Relaxed structures: Pnma LaGaO3(001) on Ia-3 Gd2O3(110)

2 cells of LaGaO3(001) on 1 of Gd2O3(110), with [1-10] along [1-1-1]; the film is strained by −2.4% and −2.5% in the plane and +1.9% along its normal. The learned potential PET-MAD placed the film on the substrate, for up to three pairs of terminations. DFT then relaxed up to 6 Å on each side of the interface, with the rest of the substrate held and the rest of the film rigid, and the same atoms of each slab alone.

The interface (28 Ga, 40 Gd, 28 La and 144 O atoms), relaxed in r2SCAN+rVV10:
240
Lattice="9.281 0 0 -3.0936 8.7502 0 0 0 51.2" pbc="T T F"
O 5.227 0.868 6.718
Gd 1.771 5.185 6.79
O 3.972 5.198 6.836
O 5.501 8.121 6.758
O -0.416 5.6 6.948
Gd 4.447 2.975 6.985
Gd -1.784 7.336 6.989
Gd 7.387 1.198 7.14
O 2.098 3.131 7.062
O 6.569 3.303 7.124
Gd 4.451 6.703 8.337
O -0.764 8.646 8.317
O 2.084 6.516 8.459
O -0.491 2.303 8.61
Gd -1.507 4.33 8.574
Gd 1.518 8.736 8.638
O 6.686 6.398 8.745
Gd 1.705 2.024 8.918
O 6.862 0.111 8.983
O 4.056 2.179 8.985
Gd -1.333 7.495 10.34
O 6.68 3.291 10.381
O 4.108 5.671 10.359
Gd 7.919 1.392 10.547
O -0.475 5.331 10.47
O 2.074 3.516 10.618
Gd 1.743 5.739 10.556
O 0.865 0.794 10.719
O 0.834 7.917 10.703
Gd 4.456 3.443 10.777
Gd 7.54 4.512 12.149
O 3.95 8.743 12.067
O -2.355 6.801 12.161
O 3.833 1.873 12.292
Gd 1.547 2.188 12.386
Gd 4.641 6.563 12.386
O -0.739 2.502 12.481
O 2.355 6.324 12.611
Gd 1.741 8.613 12.624
O 5.331 4.383 12.706
Gd 7.928 0.957 14.043
O 2.238 3.554 14.115
O -0.856 5.189 14.128
O 1.01 0.875 14.209
Gd 4.447 3.007 14.281
Gd -1.741 7.382 14.281
O 5.699 1.107 14.447
O 5.177 7.485 14.434
O 0.489 7.807 14.353
Gd 1.353 5.606 14.518
Gd 1.353 2.325 15.938
O 5.448 4.3 15.856
O 8.271 2.14 15.95
O 2.605 6.7 16.081
Gd 4.641 0 16.175
Gd -1.547 4.375 16.175
O 3.582 2.05 16.27
Gd 4.835 6.426 16.413
O -2.083 6.61 16.4
O 0.739 4.45 16.495
Gd 4.835 3.144 17.832
O 1.01 1.265 17.916
O 0.489 7.643 17.904
O 5.699 0.943 17.998
Gd 7.928 1.368 18.07
Gd 1.741 5.743 18.07
O 5.177 7.875 18.142
O 7.043 3.562 18.223
O 3.95 5.196 18.236
Gd -1.741 7.794 18.307
Gd 4.427 0.148 19.73
O 0.871 4.376 19.65
O 3.856 2.444 19.771
O 6.932 6.235 19.876
Gd 1.567 2.181 19.951
Gd 4.654 6.55 19.962
O 2.365 6.896 20.073
O 8.553 1.958 20.176
Gd -1.328 4.234 20.181
O -0.873 8.749 20.243
Gd 1.77 5.354 21.639
O 5.299 0.844 21.725
O 5.318 7.892 21.712
O 4.112 5.253 21.802
Gd 4.446 3.012 21.941
Gd -1.753 7.345 21.91
O 2.114 3.146 21.99
O 6.694 3.44 21.96
O -0.45 5.463 22.017
Gd 7.54 1.19 22.073
O 2.422 0.07 23.158
Gd 4.481 6.664 23.532
O -0.495 2.238 23.578
Gd -1.502 4.328 23.646
O 2.078 6.457 23.643
Gd 1.511 8.695 23.695
Gd 1.747 1.964 23.832
O 6.673 6.286 23.797
O 6.932 0.106 24.028
O 4.07 2.321 24.183
O 6.97 3.514 25.64
O 4.172 5.581 25.595
O 0.751 7.999 25.735
O 0.958 1.188 25.81
La 7.849 1.263 25.845
O 0.36 3.875 25.981
La 1.824 5.891 26.093
La 4.779 3.475 26.536
O 3.275 7.898 26.547
La -1.361 7.945 26.799
Ga -1.29 4.571 26.884
Ga 4.812 6.798 26.925
Ga 4.836 0.253 26.984
Ga 1.599 2.546 26.96
O 6.567 5.923 27.031
O 3.342 1.571 27.112
O 6.035 1.532 27.695
O 2.435 4.045 27.779
O -0.142 5.848 27.835
O 5.594 8.36 27.767
O 0.973 1.819 28.53
O 7.554 3.71 28.454
O 4.17 6.09 28.503
O 1.265 8.165 28.546
O 4.855 3.57 29.082
O -1.344 7.99 29.177
Ga 0.191 0.361 29.504
Ga 6.427 2.513 29.452
Ga 3.333 4.705 29.493
Ga 0.248 6.903 29.534
La 3.253 1.376 29.639
La 0.302 3.771 29.64
La 6.377 5.706 29.602
La 3.406 8.068 29.572
O 7.888 1.355 29.931
O 1.784 5.798 29.932
O 5.374 1.493 30.821
O 2.676 3.403 30.824
O -0.787 5.864 30.843
O 5.772 7.744 30.804
O 1.12 1.162 31.123
O 6.895 3.68 31.069
O 4.251 5.516 31.114
O 0.686 8.042 31.124
O 0.206 3.591 31.962
O 3.299 7.966 31.962
Ga 4.862 0.329 32.365
La 7.989 1.476 32.37
Ga 1.767 2.517 32.365
La 4.827 3.556 32.361
Ga -1.326 4.704 32.365
La 1.801 5.851 32.37
Ga 4.861 6.892 32.365
La -1.361 7.931 32.361
O 3.332 1.445 32.766
O 6.425 5.82 32.766
O 5.902 1.312 33.695
O 2.388 3.853 33.656
O -0.285 5.687 33.695
O 5.481 8.228 33.656
O 7.446 3.499 33.843
O 1.259 7.875 33.843
O 0.841 1.663 33.882
O 3.935 6.038 33.882
O 4.877 3.631 34.77
O -1.31 8.006 34.77
Ga 0.221 0.328 35.174
La 3.28 1.369 35.178
Ga 6.407 2.516 35.174
La 0.255 3.661 35.168
Ga 3.314 4.703 35.174
La 6.373 5.744 35.178
Ga 0.22 6.891 35.174
La 3.348 8.036 35.168
O 7.94 1.404 35.575
O 1.753 5.779 35.575
O 5.367 1.529 36.502
O 2.693 3.366 36.463
O -0.82 5.904 36.502
O 5.787 7.741 36.463
O 1.148 1.179 36.692
O 6.914 3.719 36.654
O 4.242 5.554 36.692
O 0.726 8.094 36.654
O 0.206 3.591 37.579
O 3.299 7.966 37.579
Ga 4.862 0.329 37.983
La 7.989 1.476 37.987
Ga 1.767 2.517 37.983
La 4.827 3.556 37.978
Ga -1.326 4.704 37.983
La 1.801 5.851 37.987
Ga 4.861 6.892 37.983
La -1.361 7.931 37.978
O 3.332 1.445 38.383
O 6.425 5.82 38.383
O 5.902 1.312 39.312
O 2.388 3.853 39.273
O -0.285 5.687 39.312
O 5.481 8.228 39.273
O 0.81 1.682 39.495
O 7.465 3.493 39.462
O 3.904 6.057 39.495
O 1.278 7.868 39.462
O 4.916 3.686 40.411
O -1.271 8.062 40.411
Ga 0.226 0.342 40.789
La 3.273 1.355 40.773
Ga 6.42 2.521 40.792
La 0.233 3.636 40.844
Ga 3.32 4.718 40.789
La 6.367 5.73 40.773
Ga 0.232 6.896 40.792
La 3.326 8.011 40.844
O 7.909 1.353 41.19
O 1.722 5.728 41.19
O 5.339 1.491 42.006
O 2.688 3.345 41.986
O -0.848 5.866 42.006
O 5.782 7.72 41.986
O 1.112 1.274 42.34
O 7.022 3.676 42.314
O 4.205 5.649 42.34
O 0.835 8.051 42.314
O 0.139 3.495 43.531
O 3.233 7.87 43.531
Ga 4.915 0.517 43.581
La 7.969 1.43 43.615
Ga 1.935 2.615 43.573
Ga -1.273 4.892 43.581
La 1.782 5.806 43.615
Ga 5.029 6.99 43.573
La 4.87 3.606 43.688
La -1.318 7.981 43.688
O 3.168 1.197 44.084
O 6.261 5.572 44.084
O 5.932 1.741 44.622
O 2.751 3.977 44.611
O -0.255 6.116 44.622
O 5.845 8.352 44.611

The strained slab of Pnma LaGaO3(001) alone (28 Ga, 28 La and 84 O atoms), relaxed in r2SCAN+rVV10:
140
Lattice="9.281 0 0 -3.0936 8.7502 0 0 0 32" pbc="T T F"
O 0.809 1.068 6.574
O 6.91 3.309 6.566
O 3.903 5.443 6.574
O 0.723 7.684 6.566
O 0.381 3.833 7.114
O 3.475 8.208 7.114
La 7.964 1.432 7.476
La 4.856 3.597 7.546
La 1.777 5.807 7.477
La -1.331 7.972 7.546
Ga 4.826 0.152 7.6
O 3.408 1.54 7.65
Ga 1.622 2.423 7.607
Ga -1.361 4.527 7.6
Ga 4.716 6.798 7.607
O 6.501 5.916 7.651
O 5.806 1.376 8.839
O 2.455 3.76 8.822
O -0.381 5.751 8.839
O 5.548 8.135 8.822
O 0.869 1.699 9.197
O 7.495 3.559 9.18
O 3.962 6.074 9.197
O 1.308 7.934 9.18
O 4.929 3.695 9.983
O -1.259 8.07 9.984
La 3.313 1.402 10.325
La 6.407 5.777 10.325
Ga 0.235 0.324 10.383
Ga 6.411 2.523 10.38
La 0.28 3.686 10.403
Ga 3.329 4.699 10.383
Ga 0.223 6.898 10.38
La 3.373 8.062 10.403
O 7.913 1.35 10.75
O 1.725 5.725 10.75
O 5.353 1.534 11.685
O 2.738 3.352 11.661
O -0.834 5.909 11.685
O 5.832 7.727 11.661
O 1.146 1.192 11.916
O 6.933 3.696 11.886
O 4.239 5.567 11.916
O 0.745 8.07 11.886
O 0.223 3.606 12.784
O 3.317 7.981 12.784
Ga 4.88 0.344 13.188
La 8.006 1.491 13.193
Ga 1.785 2.532 13.188
La 4.845 3.571 13.183
Ga -1.308 4.719 13.188
La 1.819 5.866 13.193
Ga 4.879 6.907 13.188
La -1.343 7.947 13.183
O 3.349 1.46 13.589
O 6.443 5.835 13.589
O 5.92 1.327 14.518
O 2.405 3.868 14.478
O -0.267 5.702 14.518
O 5.499 8.243 14.478
O 0.859 1.678 14.705
O 7.464 3.515 14.665
O 3.953 6.053 14.705
O 1.277 7.89 14.665
O 4.895 3.646 15.593
O -1.292 8.021 15.593
Ga 0.239 0.343 15.997
La 3.298 1.384 16
Ga 6.425 2.531 15.997
La 0.272 3.676 15.991
Ga 3.332 4.718 15.997
La 6.391 5.759 16
Ga 0.238 6.906 15.997
La 3.366 8.051 15.991
O 7.958 1.419 16.398
O 1.771 5.794 16.398
O 5.385 1.544 17.324
O 2.711 3.381 17.286
O -0.802 5.919 17.324
O 5.804 7.756 17.286
O 1.166 1.194 17.515
O 6.931 3.734 17.476
O 4.26 5.57 17.515
O 0.744 8.109 17.476
O 0.223 3.606 18.401
O 3.317 7.981 18.401
Ga 4.88 0.344 18.805
La 8.006 1.491 18.81
Ga 1.785 2.532 18.805
La 4.845 3.571 18.8
Ga -1.308 4.719 18.805
La 1.819 5.866 18.81
Ga 4.879 6.907 18.805
La -1.343 7.947 18.8
O 3.349 1.46 19.206
O 6.443 5.835 19.206
O 5.92 1.327 20.135
O 2.405 3.868 20.096
O -0.267 5.702 20.135
O 5.499 8.243 20.096
O 0.828 1.697 20.317
O 7.483 3.508 20.285
O 3.921 6.072 20.317
O 1.296 7.883 20.285
O 4.934 3.701 21.233
O -1.253 8.077 21.233
Ga 0.244 0.358 21.612
La 3.291 1.37 21.596
Ga 6.437 2.536 21.614
Ga 3.337 4.733 21.612
La 6.385 5.745 21.596
Ga 0.25 6.911 21.614
La 0.251 3.651 21.667
La 3.344 8.026 21.667
O 7.927 1.368 22.013
O 1.74 5.743 22.013
O 5.357 1.506 22.829
O 2.706 3.36 22.808
O -0.83 5.881 22.829
O 5.8 7.735 22.808
O 7.04 3.691 23.137
O 0.853 8.066 23.137
O 1.13 1.289 23.163
O 4.223 5.664 23.163
Ga 4.932 0.532 24.404
La 7.987 1.446 24.437
Ga 1.953 2.631 24.396
O 0.157 3.51 24.354
Ga -1.255 4.907 24.404
La 1.8 5.821 24.437
Ga 5.047 7.006 24.396
O 3.251 7.885 24.354
La 4.887 3.622 24.51
La -1.3 7.997 24.51
O 3.186 1.212 24.906
O 6.279 5.587 24.906
O 5.95 1.756 25.444
O 2.769 3.992 25.434
O -0.237 6.131 25.444
O 5.862 8.367 25.434

The interface (28 Ga, 40 Gd, 28 La and 144 O atoms), relaxed in r2SCAN+rVV10:
240
Lattice="9.281 0 0 -3.0936 8.7502 0 0 0 51.2" pbc="T T F"
O 0.876 4.303 6.693
O 3.855 2.333 6.759
Gd 4.344 0.209 6.892
O 6.716 5.975 6.924
O 2.48 7.079 6.972
Gd 1.564 2.264 7.067
Gd 4.66 6.597 7.082
Gd -1.237 4.229 7.229
O 2.286 0.023 7.293
O -0.645 2.017 7.264
Gd 1.751 5.41 8.386
O 5.312 7.934 8.6
O 5.322 0.85 8.675
O 4.087 5.288 8.664
Gd -1.749 7.345 8.677
Gd 4.469 3.035 8.768
O 6.683 3.417 8.898
O -0.466 5.474 8.912
Gd 7.563 1.28 8.999
O 2.132 3.162 8.967
O -0.739 8.64 10.311
O 2.097 6.539 10.391
Gd 4.433 6.73 10.437
O -0.471 2.337 10.569
Gd 4.632 0 10.662
Gd -1.538 4.38 10.65
O 6.663 6.421 10.71
Gd 1.75 2.035 10.876
O 4.095 2.215 10.885
O 6.93 0.077 10.968
Gd -1.353 7.519 12.25
O 6.676 3.268 12.322
O 4.104 5.64 12.334
O -0.489 5.319 12.416
Gd 7.928 1.368 12.488
Gd 1.741 5.743 12.488
O 2.084 3.5 12.559
O 0.856 7.937 12.641
O 0.856 0.821 12.654
Gd 4.447 3.418 12.725
Gd 7.54 4.512 14.145
O 3.95 8.743 14.063
O -2.355 6.801 14.157
O 3.833 1.873 14.288
Gd 1.547 2.188 14.382
Gd 4.641 6.563 14.382
O -0.739 2.502 14.476
O 2.355 6.324 14.607
Gd 1.741 8.613 14.62
O 5.331 4.383 14.701
Gd 7.928 0.957 16.039
O 2.238 3.554 16.11
O -0.856 5.189 16.123
O 1.01 0.875 16.205
Gd 4.447 3.007 16.276
Gd -1.741 7.382 16.276
O 0.489 7.807 16.348
O 5.699 1.107 16.443
O 5.177 7.485 16.43
Gd 1.353 5.606 16.514
O 8.271 2.14 17.946
Gd 1.353 2.325 17.933
O 5.448 4.3 17.852
O 2.605 6.7 18.077
Gd 4.641 0 18.171
Gd -1.547 4.375 18.171
O 3.582 2.05 18.265
Gd 4.835 6.426 18.409
O -2.083 6.61 18.396
O 0.739 4.45 18.49
O 1.032 1.298 19.948
Gd 4.817 3.148 19.851
O 0.478 7.643 19.903
O 5.696 0.936 20.022
Gd 7.931 1.366 20.036
Gd 1.75 5.735 20.07
O 5.181 7.891 20.105
O 7.041 3.553 20.199
O 3.941 5.211 20.19
Gd -1.762 7.812 20.267
Gd 4.409 0.116 21.731
O 0.899 4.325 21.7
O 3.816 2.367 21.759
O 6.919 6.273 21.84
Gd 4.606 6.572 21.984
Gd 1.555 2.168 22.063
O 2.314 6.886 22.054
O 8.547 1.864 22.169
Gd -1.35 4.244 22.16
O -0.892 8.718 22.298
O 3.94 4.995 23.265
Gd 1.798 5.279 23.611
O 6.71 3.281 23.691
Gd -1.777 7.405 23.754
O 5.15 0.636 23.862
Gd 7.404 1.126 23.899
Gd 4.496 3.042 23.864
O 5.312 7.808 23.852
O -0.637 5.431 24.046
O 2.096 2.991 24.258
O 8.516 1.967 25.637
O 2.277 6.366 25.6
O -1.077 8.693 25.568
O 5.191 4.358 25.762
La 7.578 4.219 25.895
La 1.339 8.539 26.077
O 5.966 1.885 26.228
La 1.434 2.095 26.528
O -0.158 6.484 26.594
La 4.431 6.349 26.707
Ga 1.333 5.366 26.939
Ga 7.53 0.982 26.972
Ga 4.585 3.087 26.998
Ga -1.693 7.518 26.972
O 2.841 4.065 27.099
O 5.821 8.366 27.053
O 3.725 1.547 27.741
O 0.159 4.035 27.662
O 6.776 5.929 27.73
O 3.224 8.465 27.804
O 7.969 1.845 28.517
O 1.848 6.172 28.519
O -1.087 8.251 28.544
O 5.191 3.785 28.575
O 1.369 2.043 29.113
O 4.459 6.369 29.149
Ga 2.87 0.894 29.503
Ga -0.209 3.085 29.466
Ga 6.008 5.248 29.496
Ga 2.869 7.437 29.513
La 5.903 1.835 29.649
La 2.944 4.236 29.639
La -0.275 6.272 29.579
La 6.023 8.633 29.637
O 7.593 4.238 29.92
O 1.333 8.555 29.92
O 3.546 2.198 30.824
O 0.823 4.118 30.827
O 6.631 6.598 30.809
O 3.892 8.488 30.844
O 1.967 0.088 31.133
O -0.68 1.93 31.097
O 5.09 4.451 31.14
O 2.423 6.308 31.114
O 6.004 2.013 31.967
O -0.184 6.388 31.967
Ga 7.535 0.899 32.37
La 1.383 2.047 32.366
Ga 4.442 3.087 32.37
La 7.502 4.128 32.375
Ga 1.348 5.275 32.37
La 4.476 6.422 32.366
Ga -1.745 7.462 32.37
La 1.314 8.503 32.375
O 2.878 4.159 32.771
O 5.972 8.534 32.771
O 3.822 1.751 33.661
O 0.307 4.291 33.7
O 6.915 6.125 33.661
O 3.401 8.666 33.7
O 8.044 2.104 33.848
O 1.857 6.479 33.848
O 5.368 3.94 33.887
O -0.819 8.315 33.887
O 1.332 1.972 34.775
O 4.426 6.347 34.775
Ga 2.895 0.9 35.179
La 5.955 1.942 35.173
Ga -0.198 3.087 35.179
La 2.929 4.234 35.183
Ga 5.989 5.275 35.179
La -0.233 6.317 35.173
Ga 2.896 7.462 35.179
La 6.023 8.61 35.183
O 7.55 4.199 35.581
O 1.363 8.574 35.581
O 3.517 2.237 36.468
O 0.842 4.074 36.507
O 6.61 6.612 36.468
O 3.935 8.449 36.507
O 1.967 0.049 36.697
O 8.576 1.885 36.659
O 5.061 4.424 36.697
O 2.389 6.26 36.659
O 6.004 2.013 37.584
O -0.184 6.388 37.584
Ga 7.535 0.899 37.988
La 1.383 2.047 37.983
Ga 4.442 3.087 37.988
La 7.502 4.128 37.992
Ga 1.348 5.275 37.988
La 4.476 6.422 37.983
Ga -1.745 7.462 37.988
La 1.314 8.503 37.992
O 2.878 4.159 38.389
O 5.972 8.534 38.389
O 3.822 1.751 39.278
O 0.307 4.291 39.318
O 6.915 6.125 39.278
O 3.401 8.666 39.318
O 8.025 2.111 39.467
O 5.399 3.921 39.5
O 1.838 6.486 39.467
O -0.788 8.296 39.5
O 1.293 1.917 40.416
O 4.387 6.292 40.416
Ga 2.89 0.886 40.794
La 5.976 1.967 40.849
Ga -0.21 3.082 40.797
La 2.936 4.248 40.778
Ga 5.984 5.261 40.794
La -0.211 6.342 40.849
Ga 2.883 7.457 40.797
La 6.03 8.623 40.778
O 7.581 4.251 41.196
O 1.394 8.626 41.196
O 3.521 2.259 41.991
O 0.87 4.112 42.011
O 6.615 6.634 41.991
O 3.964 8.487 42.011
O 8.468 1.927 42.32
O 5.098 4.329 42.346
O 2.281 6.302 42.32
O -1.09 8.704 42.346
O 6.07 2.108 43.536
O -0.117 6.483 43.536
Ga 7.482 0.711 43.587
Ga 4.274 2.988 43.578
La 7.521 4.173 43.62
Ga 1.295 5.086 43.587
Ga -1.913 7.363 43.578
La 1.334 8.548 43.62
La 1.34 1.997 43.693
La 4.433 6.372 43.693
O 9.229 0.031 44.089
O 3.042 4.406 44.089
O 3.458 1.626 44.616
O 0.277 3.862 44.627
O 6.552 6.002 44.616
O 3.371 8.237 44.627

The interface (28 Ga, 40 Gd, 28 La and 144 O atoms), relaxed in r2SCAN+rVV10:
240
Lattice="9.281 0 0 -3.0936 8.7502 0 0 0 51.2" pbc="T T F"
O 3.855 2.333 6.728
O 0.876 4.303 6.662
Gd 4.344 0.209 6.862
O 6.716 5.975 6.893
O 2.48 7.079 6.942
Gd 1.564 2.264 7.036
Gd 4.66 6.597 7.051
O -0.645 2.017 7.234
Gd -1.237 4.229 7.198
O 2.286 0.023 7.263
Gd 1.751 5.41 8.356
O 5.322 0.85 8.644
O 4.087 5.288 8.633
Gd -1.749 7.345 8.646
O 5.312 7.934 8.569
Gd 4.469 3.035 8.737
O 2.132 3.162 8.937
O 6.683 3.417 8.867
O -0.466 5.474 8.881
Gd 7.563 1.28 8.968
O -0.739 8.64 10.281
O 2.097 6.539 10.36
Gd 4.433 6.73 10.406
O -0.471 2.337 10.538
Gd 4.632 0 10.631
Gd -1.538 4.38 10.62
O 6.663 6.421 10.68
Gd 1.75 2.035 10.845
O 6.93 0.077 10.938
O 4.095 2.215 10.854
Gd -1.353 7.519 12.219
O 6.676 3.268 12.291
O 4.104 5.64 12.304
O -0.489 5.319 12.385
Gd 7.928 1.368 12.457
O 2.084 3.5 12.529
Gd 1.741 5.743 12.457
O 0.856 0.821 12.623
O 0.856 7.937 12.61
Gd 4.447 3.418 12.695
O 3.95 8.743 14.032
Gd 7.54 4.512 14.114
O -2.355 6.801 14.127
O 3.833 1.873 14.257
Gd 1.547 2.188 14.351
O -0.739 2.502 14.446
Gd 4.641 6.563 14.351
O 2.355 6.324 14.576
Gd 1.741 8.613 14.589
O 5.331 4.383 14.671
Gd 7.928 0.957 16.008
O 2.238 3.554 16.08
O -0.856 5.189 16.093
O 1.01 0.875 16.174
Gd 4.447 3.007 16.246
Gd -1.741 7.382 16.246
O 0.489 7.807 16.318
O 5.699 1.107 16.412
O 5.177 7.485 16.399
Gd 1.353 5.606 16.483
O 5.448 4.3 17.821
O 8.271 2.14 17.915
Gd 1.353 2.325 17.903
O 2.605 6.7 18.046
Gd 4.641 0 18.14
Gd -1.547 4.375 18.14
O 3.582 2.05 18.235
Gd 4.835 6.426 18.378
O -2.083 6.61 18.365
O 0.739 4.45 18.46
Gd 4.851 3.135 19.785
O 1.011 1.251 19.875
O 0.498 7.623 19.858
O 5.714 0.929 19.95
Gd 7.935 1.366 20.02
Gd 1.751 5.728 20.028
O 5.195 7.869 20.109
O 7.06 3.555 20.215
O 3.963 5.182 20.187
Gd -1.728 7.783 20.257
O 0.869 4.339 21.626
Gd 4.478 0.103 21.69
O 3.831 2.386 21.662
O 6.969 6.222 21.837
Gd 1.565 2.157 21.933
Gd 4.662 6.54 21.926
O 2.38 6.834 21.998
O 8.539 1.919 22.155
Gd -1.338 4.207 22.242
O -0.832 8.739 22.232
Gd 1.813 5.275 23.548
O 5.422 0.791 23.598
O 4.152 5.179 23.661
O 5.363 7.846 23.696
Gd 4.496 2.927 23.751
Gd -1.687 7.361 23.758
Gd 7.537 1.138 23.956
O 2.104 3.024 23.976
O 6.738 3.428 24.034
O -0.423 5.432 24.044
O 2.091 6.604 25.405
O -0.841 8.697 25.453
O -0.45 2.152 25.608
La 4.524 6.447 25.678
O 4.23 2.099 25.813
O 6.839 6.5 25.778
La -1.363 4.469 26.042
La 1.86 2.239 26.235
O 3.968 8.706 26.249
O 3.159 4.393 26.365
La 1.527 8.656 26.412
Ga 7.751 1.468 26.923
Ga 1.739 5.522 26.949
Ga -1.377 7.617 26.897
Ga 4.698 3.413 27.063
O 0.056 6.424 27.12
O 6.473 2.756 27.182
O 0.994 4.013 27.908
O 5.216 5.012 27.913
O 2.395 0.372 28.034
O 2.474 6.458 28.381
O 8.542 1.711 28.527
O -2.205 7.043 28.475
O 3.986 2.659 28.588
O 5.062 0.273 28.98
O -1.436 4.485 29.198
Ga 6.252 5.604 29.406
Ga 3.271 1.205 29.547
Ga 0.08 3.322 29.514
La 0.032 6.539 29.598
La 6.309 2.358 29.707
La 3.187 4.538 29.661
Ga 3.124 7.732 29.684
La 0.292 0.084 29.756
O 1.654 2.287 30.013
O 4.767 6.847 29.952
O 5.611 4.362 30.87
O -0.419 8.617 30.86
O 0.71 4.643 30.984
O 2.16 6.877 31.044
O 6.842 0.29 31.063
O -0.872 2.525 31.074
O -2.052 6.468 31.149
O 4.151 2.044 31.177
O 0.115 0.125 32.033
O 3.209 4.5 32.033
La 4.73 0.096 32.432
Ga 7.863 1.239 32.437
La 1.714 2.383 32.442
Ga 4.769 3.428 32.437
La -1.457 4.471 32.432
Ga 1.676 5.614 32.437
La 4.808 6.758 32.442
Ga -1.418 7.803 32.437
O 6.331 2.357 32.838
O 0.144 6.732 32.838
O -0.365 2.27 33.728
O 2.729 6.645 33.728
O 2.255 0.361 33.767
O 5.349 4.737 33.767
O 3.803 2.546 33.915
O -2.384 6.922 33.915
O 7.367 0.082 33.954
O 1.18 4.457 33.954
O 4.783 0.168 34.842
O -1.404 4.543 34.842
La 0.165 0.195 35.24
Ga 3.222 1.239 35.246
La 6.277 2.283 35.25
Ga 0.128 3.427 35.246
La 3.259 4.57 35.24
Ga 6.316 5.614 35.246
La 0.089 6.658 35.25
Ga 3.222 7.802 35.246
O 1.663 2.314 35.648
O 4.757 6.689 35.648
O 8.356 2.395 36.535
O 2.168 6.771 36.535
O 5.732 4.305 36.574
O -0.455 8.68 36.574
O 4.187 2.117 36.726
O -2 6.492 36.726
O 6.809 0.21 36.764
O 0.621 4.585 36.764
O 0.115 0.125 37.651
O 3.209 4.5 37.651
La 4.73 0.096 38.05
La -1.457 4.471 38.05
Ga 7.863 1.239 38.054
La 1.714 2.383 38.059
Ga 4.769 3.428 38.055
Ga 1.676 5.614 38.054
La 4.808 6.758 38.059
Ga -1.418 7.803 38.055
O 6.331 2.357 38.456
O 0.144 6.732 38.456
O -0.365 2.27 39.345
O 2.729 6.645 39.345
O 2.255 0.361 39.385
O 5.349 4.737 39.385
O 7.363 0.027 39.467
O 1.176 4.402 39.467
O 3.85 2.556 39.581
O -2.337 6.931 39.581
O 4.764 0.151 40.497
O -1.423 4.526 40.497
La 6.303 2.326 40.846
La 0.116 6.701 40.846
La 0.129 0.193 40.888
Ga 3.223 1.245 40.866
Ga 0.136 3.437 40.854
La 3.223 4.568 40.888
Ga 6.316 5.62 40.866
Ga 3.229 7.813 40.854
O 1.686 2.342 41.21
O 4.78 6.717 41.21
O 5.59 4.274 42.021
O -0.597 8.649 42.021
O 6.965 0.386 42.058
O 0.777 4.761 42.058
O -0.762 2.49 42.381
O 2.332 6.865 42.381
O 4.101 2.122 42.553
O -2.086 6.497 42.553
O 0.117 0.159 43.538
O 3.211 4.534 43.538
La 1.68 2.303 43.644
Ga 4.937 3.548 43.647
La 4.774 6.678 43.644
Ga -1.251 7.923 43.647
Ga 7.687 1.056 43.655
Ga 1.5 5.431 43.655
La 4.771 0.087 43.806
La -1.417 4.462 43.806
O 6.387 2.352 44.092
O 0.2 6.727 44.092
O 2.632 0.524 44.718
O 0.686 4.065 44.724
O 5.725 4.899 44.718
O 3.78 8.44 44.724
